Relaxed surfaces of Li3Ni2In3 (R3m)

Miller indices refer to the conventional cell with roughly a = 4.5 Å, c = 22.0 Å. A slab's termination, or an adsorbate's site, needn't be the most stable one. Unless it was free, the lattice is the bulk crystal's, which may come from another functional.

A (0001) slab (3 In, 3 Li and 2 Ni atoms), relaxed in r2SCAN with the first 4 atoms held:
8
Lattice="4.4334 0 0 -2.2167 3.8394 0 0 0 20.7308" pbc="T T F"
Ni 0 2.56 9.064
In 0 0 9.88
Li 2.217 1.28 10.852
In 0 2.56 11.823
Li 0 0 6.959
In 2.217 1.28 8.075
Ni 0 0 12.348
Li 2.217 1.28 13.513

A (0001) slab (3 In, 3 Li and 2 Ni atoms), relaxed in r2SCAN with the first 4 atoms held:
8
Lattice="4.4334 0 0 -2.2167 3.8394 0 0 0 20.7308" pbc="T T F"
Li 0 0 5.709
In 2.217 1.28 6.825
Ni 0 2.56 7.814
In 0 0 8.63
Li 2.217 1.28 9.759
In 0 2.56 11.003
Ni 0 0 11.147
Li 2.217 1.28 12.448

A (0001) slab (3 In, 3 Li and 2 Ni atoms), relaxed in r2SCAN with the first 4 atoms held:
8
Lattice="4.4334 0 0 -2.2167 3.8394 0 0 0 20.7308" pbc="T T F"
Li 2.217 1.28 5.968
Ni 0 0 7.133
In 0 2.56 7.658
Li 2.217 1.28 8.629
In 0 0 9.734
Ni 0 2.56 10.54
In 2.217 1.28 11.478
Li 0 0 12.621

A (0001) slab with H added as an adsorbate (1 H, 9 In, 9 Li and 6 Ni atoms), relaxed in r2SCAN with the first 12 atoms held:
25
Lattice="0 7.6789 0 -6.6501 3.8394 0 0 0 20.7308" pbc="T T F"
Li 0 0 5.709
Li -2.217 3.839 5.709
Li -4.433 7.679 5.709
In -2.217 1.28 6.825
In -4.433 5.119 6.825
In 0 5.119 6.825
Ni -4.433 2.56 7.814
Ni 0 2.56 7.814
Ni -2.217 6.399 7.814
In 0 0 8.63
In -2.217 3.839 8.63
In -4.433 7.679 8.63
Li -2.184 1.261 9.764
Li -4.466 5.1 9.764
Li 0 5.157 9.764
In -4.386 2.532 10.923
In 0 2.615 10.923
In -2.264 6.372 10.923
Ni -2.217 3.839 11.148
Ni -4.433 7.679 11.148
Ni 0 0 11.253
Li -1.962 1.133 12.497
Li -4.688 4.972 12.497
Li 0 5.413 12.497
H 0 0 12.808

A (0001) slab with H added as an adsorbate (1 H, 9 In, 9 Li and 6 Ni atoms), relaxed in r2SCAN with the first 12 atoms held:
25
Lattice="0 7.6789 0 -6.6501 3.8394 0 0 0 20.7308" pbc="T T F"
Li -2.217 1.28 5.968
Li -4.433 5.119 5.968
Li 0 5.119 5.968
Ni 0 0 7.133
Ni -2.217 3.839 7.133
Ni -4.433 7.679 7.133
In -4.433 2.56 7.658
In 0 2.56 7.658
In -2.217 6.399 7.658
Li -2.217 1.28 8.629
Li -4.433 5.119 8.629
Li 0 5.119 8.629
In 0 0.103 9.776
In -2.128 3.788 9.776
In -4.523 7.627 9.776
Ni -4.433 2.56 10.338
Ni -2.217 6.399 10.338
Ni 0 2.56 10.976
In -4.195 4.982 11.57
In 0 5.395 11.57
In -2.455 8.821 11.57
H 0 2.56 12.493
Li 0 0.489 12.723
Li -1.793 3.595 12.723
Li -4.857 7.434 12.723

A (0001) slab with CO added as an adsorbate (1 C, 9 In, 9 Li, 6 Ni and 1 O atoms), relaxed in r2SCAN with the first 12 atoms held:
26
Lattice="0 7.6789 0 -6.6501 3.8394 0 0 0 20.7308" pbc="T T F"
Li 0 0 5.709
Li -2.217 3.839 5.709
Li -4.433 7.679 5.709
In -2.217 1.28 6.825
In -4.433 5.119 6.825
In 0 5.119 6.825
Ni -4.433 2.56 7.814
Ni 0 2.56 7.814
Ni -2.217 6.399 7.814
In 0 0 8.63
In -2.217 3.839 8.63
In -4.433 7.679 8.63
Li -2.191 1.269 9.753
Li -4.46 5.103 9.789
Li -6.646 8.989 9.753
In -4.394 2.549 10.935
In -6.641 6.44 10.929
In -2.257 6.377 10.91
Ni -2.206 3.838 11.146
Ni -4.43 7.69 11.145
Ni -0.017 7.67 11.337
Li -0.016 5.194 12.461
Li -2.159 8.909 12.461
Li -4.366 5.161 12.617
C -6.304 4.044 12.993
O -5.805 4.335 14.032
